Relaxed surfaces of PbHf3Si4O16 (P-4m2)

Miller indices refer to the conventional cell with roughly a = 6.6 Å, c = 6.0 Å. A slab's termination, or an adsorbate's site, needn't be the most stable one. Unless it was free, the lattice is the bulk crystal's, which may come from another functional.

A (100) slab (6 Hf, 32 O, 2 Pb and 8 Si atoms), relaxed in r2SCAN+rVV10 with the first 20 atoms held:
48
Lattice="6.0122 0 0 0 6.5965 0 0 0 27.3548" pbc="T T F"
Pb 0 0 12.012
Si 3.006 0 12.012
O 4.045 1.247 12.012
O 0.393 2.121 12.012
Si 1.518 3.298 12.012
Hf 4.499 3.298 12.012
O 0.393 4.476 12.012
O 4.045 5.35 12.012
O 2.582 3.298 13.233
O 1.967 0 13.258
O 5.619 0 14.132
O 4.924 3.298 14.097
Hf 1.513 0 15.31
Si 4.494 0 15.31
O 3.43 1.221 15.31
O 1.088 2.085 15.31
Si 0 3.298 15.31
Hf 3.006 3.298 15.31
O 1.088 4.512 15.31
O 3.43 5.376 15.31
O 5.771 0 7.531
O 4.777 3.298 7.562
Si 4.543 0 8.57
O 3.399 1.189 8.571
O 1.13 2.112 8.609
Si 5.99 3.298 8.619
O 1.13 4.485 8.609
O 3.399 5.408 8.571
Hf 1.45 0 8.755
Hf 3.091 3.298 8.773
O 5.578 0 9.89
O 4.977 3.298 9.952
O 1.956 0 10.76
O 2.604 3.298 10.796
O 5.622 0 16.495
O 4.908 3.298 16.521
O 2.047 0 17.335
O 2.53 3.298 17.371
Hf 4.444 3.298 18.542
Pb 0.066 0 18.613
Si 2.983 0 18.683
O 4.096 1.216 18.717
O 0.36 2.158 18.749
Si 1.562 3.298 18.721
O 0.36 4.439 18.749
O 4.096 5.381 18.717
O 1.836 0 19.834
O 2.764 3.298 19.777

A (112) slab (15 Hf, 80 O, 5 Pb and 20 Si atoms), relaxed in r2SCAN+rVV10:
120
Lattice="9.3289 0 0 0 11.0984 0 0 0 27.4589" pbc="T T F"
O 0.841 1.492 7.434
O 1.601 4.601 7.363
O 0.831 7.289 7.556
O 1.517 10.004 7.595
O 7.799 4.586 8.024
O 3.797 1.83 8.104
O 3.784 7.358 8.067
O 7.876 10.15 8.098
Pb 0.27 3.291 8.223
Hf 2.075 6.137 8.504
Hf 0.248 8.873 8.548
Hf 2.135 0.488 8.583
Si 7.409 0.281 8.917
Si 4.332 8.552 8.892
Si 4.289 3.033 8.953
Si 7.402 5.768 8.962
O 3.824 10.051 9.001
O 7.883 1.785 9.061
O 3.776 4.522 9.106
O 7.89 7.267 9.091
O 1.506 2.324 9.831
O 0.744 5.171 9.811
O 1.52 7.913 9.9
O 5.505 8.434 9.949
O 0.812 10.674 9.916
O 6.25 0.275 10.019
O 5.452 2.975 10.044
O 6.229 5.704 10.044
O 3.172 0.823 10.683
O 3.231 6.362 10.786
O 8.42 9.138 10.783
O 8.356 3.62 10.859
Si 2.305 2.108 11.207
Hf 7.031 2.15 11.206
Hf 4.636 4.899 11.208
Si 9.316 4.857 11.195
Si 2.354 7.634 11.24
Hf 7.026 7.655 11.182
Pb 4.647 10.474 11.192
Si 9.3 10.408 11.261
O 3.211 3.397 11.649
O 8.447 6.19 11.632
O 8.437 0.639 11.676
O 3.202 8.953 11.711
O 5.543 6.629 12.339
O 6.126 9.365 12.308
O 5.554 1.119 12.362
O 6.074 3.848 12.371
O 0.908 4.695 12.518
O 1.463 1.943 12.577
O 1.515 7.558 12.628
O 0.832 10.28 12.629
O 7.815 2.419 13.312
O 3.82 5.208 13.279
O 7.802 7.999 13.255
O 3.786 10.766 13.343
Si 4.677 0.965 13.729
Hf 9.308 0.965 13.729
Hf 2.341 3.727 13.699
Si 6.95 3.724 13.731
Si 4.689 6.514 13.729
Pb 9.314 6.514 13.729
Si 6.95 9.304 13.728
Hf 2.341 9.3 13.76
O 3.786 2.262 14.116
O 7.815 10.608 14.147
O 7.802 5.029 14.204
O 3.82 7.82 14.18
O 0.832 2.748 14.83
O 1.515 5.469 14.831
O 0.908 8.333 14.941
O 1.463 11.084 14.882
O 5.554 0.81 15.097
O 5.543 6.398 15.12
O 6.074 9.179 15.088
O 6.126 3.662 15.151
O 3.202 4.074 15.748
O 8.437 1.29 15.783
O 8.447 6.838 15.827
O 3.211 9.631 15.81
Si 9.3 2.619 16.198
Si 2.354 5.394 16.219
Pb 4.647 2.553 16.267
Hf 7.026 5.373 16.277
Hf 4.636 8.128 16.251
Si 9.316 8.17 16.264
Si 2.305 10.92 16.252
Hf 7.031 10.878 16.253
O 8.356 9.408 16.599
O 8.42 3.89 16.676
O 3.231 6.666 16.673
O 3.172 1.106 16.776
O 6.25 1.654 17.44
O 6.229 7.323 17.415
O 5.452 10.053 17.415
O 0.812 2.354 17.542
O 5.505 4.593 17.51
O 1.52 5.115 17.559
O 0.744 7.857 17.648
O 1.506 10.703 17.628
O 7.883 0.144 18.398
O 7.89 5.761 18.368
O 3.776 8.506 18.353
Si 7.409 1.648 18.542
O 3.824 2.977 18.458
Si 7.402 7.26 18.496
Si 4.289 9.994 18.506
Si 4.332 4.476 18.567
Hf 2.135 1.441 18.876
Hf 0.248 4.155 18.911
Hf 2.075 6.891 18.955
Pb 0.27 9.736 19.236
O 3.797 0.099 19.354
O 7.876 2.877 19.361
O 3.784 5.67 19.392
O 7.799 8.442 19.435
O 1.517 3.023 19.864
O 0.831 5.738 19.903
O 0.841 0.437 20.025
O 1.601 8.426 20.096

A (110) slab (9 Hf, 48 O, 3 Pb and 12 Si atoms), relaxed in r2SCAN+rVV10 with the first 24 atoms held:
72
Lattice="6.0122 0 0 0 9.3289 0 0 0 28.4059" pbc="T T F"
O 5.619 1.5 12.195
O 3.43 3.196 12.164
O 2.582 6.133 12.164
O 0.393 7.829 12.195
Hf 1.513 2.332 13.028
Si 4.494 2.332 13.028
Si 1.518 6.997 13.028
Hf 4.499 6.997 13.028
O 3.43 1.469 13.891
O 5.619 3.165 13.861
O 0.393 6.164 13.861
O 2.582 7.86 13.891
O 1.088 0.858 14.502
O 1.967 3.783 14.479
O 4.045 5.546 14.479
O 4.924 8.471 14.502
Si 0 0 15.36
Hf 3.006 0 15.36
Pb 0 4.664 15.36
Si 3.006 4.664 15.36
O 4.924 0.858 16.218
O 4.045 3.783 16.241
O 1.967 5.546 16.241
O 1.088 8.471 16.218
O 2.822 1.808 7.401
O 0.197 3.03 7.448
O 5.815 6.298 7.448
O 3.19 7.521 7.401
Si 1.513 2.392 8.197
Si 4.5 6.937 8.197
Hf 4.512 2.372 8.461
Hf 1.501 6.957 8.461
O 0.449 1.396 9.072
O 5.563 7.933 9.072
O 2.485 3.315 9.199
O 3.527 6.014 9.199
O 4.033 0.913 9.809
O 1.979 8.416 9.809
O 4.93 3.78 9.885
O 1.082 5.549 9.885
Pb 0 0 10.665
Si 3.006 0 10.686
Si 0 4.664 10.733
Hf 3.006 4.664 10.704
O 1.968 0.88 11.563
O 1.084 3.812 11.579
O 4.928 5.517 11.579
O 4.044 8.449 11.563
O 2.581 1.46 16.822
O 0.394 3.14 16.847
O 5.618 6.189 16.847
O 3.431 7.869 16.822
Si 1.511 2.31 17.682
Hf 4.503 2.318 17.695
Hf 1.509 7.011 17.695
Si 4.501 7.019 17.682
O 0.41 1.45 18.523
O 2.585 3.217 18.507
O 3.428 6.112 18.507
O 5.602 7.879 18.523
O 3.937 0.995 19.212
O 5.008 3.698 19.19
O 1.004 5.631 19.19
O 2.075 8.334 19.212
Hf 3.006 4.664 19.886
Pb 0 0 20.061
Si 3.006 0 20.129
Si 0 4.664 20.131
O 1.311 4.046 20.911
O 4.701 5.283 20.911
O 1.768 0.635 21.044
O 4.244 8.694 21.044

A (100) slab (9 Hf, 48 O, 3 Pb and 12 Si atoms), relaxed in r2SCAN+rVV10 with the first 28 atoms held:
72
Lattice="6.0122 0 0 0 6.5965 0 0 0 33.9513" pbc="T T F"
O 2.582 3.298 13.233
O 1.967 0 13.258
O 5.619 0 14.132
O 4.924 3.298 14.097
Hf 1.513 0 15.31
Si 4.494 0 15.31
O 3.43 1.221 15.31
O 1.088 2.085 15.31
Si 0 3.298 15.31
Hf 3.006 3.298 15.31
O 1.088 4.512 15.31
O 3.43 5.376 15.31
O 5.619 0 16.488
O 4.924 3.298 16.523
O 1.967 0 17.362
O 2.582 3.298 17.387
Pb 0 0 18.608
Si 3.006 0 18.608
O 4.045 1.247 18.608
O 0.393 2.121 18.608
Si 1.518 3.298 18.608
Hf 4.499 3.298 18.608
O 0.393 4.476 18.608
O 4.045 5.35 18.608
O 2.582 3.298 19.829
O 1.967 0 19.855
O 5.619 0 20.729
O 4.924 3.298 20.693
O 5.768 0 7.527
O 4.774 3.298 7.566
Si 4.537 0 8.562
O 3.394 1.189 8.567
O 1.128 2.111 8.61
Si 5.989 3.298 8.621
O 1.128 4.485 8.61
O 3.394 5.408 8.567
Hf 1.447 0 8.752
Hf 3.087 3.298 8.777
O 5.57 0 9.884
O 4.981 3.298 9.957
O 1.941 0 10.757
O 2.606 3.298 10.797
Si 2.992 0 12.006
Pb 5.982 0 12.002
O 4.027 1.25 12.005
O 0.404 2.117 12.019
Si 1.522 3.298 12.015
Hf 4.516 3.298 12.019
O 0.404 4.479 12.019
O 4.027 5.346 12.005
Hf 1.531 0 21.914
Si 4.504 0 21.913
O 3.442 1.226 21.897
O 1.079 2.082 21.904
Hf 2.988 3.298 21.899
Si 6.01 3.298 21.9
O 1.079 4.514 21.904
O 3.442 5.37 21.897
O 5.63 0 23.098
O 4.907 3.298 23.115
O 2.06 0 23.932
O 2.526 3.298 23.963
Hf 4.446 3.298 25.132
Pb 0.068 0 25.215
Si 2.988 0 25.286
O 4.1 1.216 25.321
O 0.362 2.158 25.343
Si 1.564 3.298 25.315
O 0.362 4.439 25.343
O 4.1 5.381 25.321
O 1.837 0 26.432
O 2.766 3.298 26.37
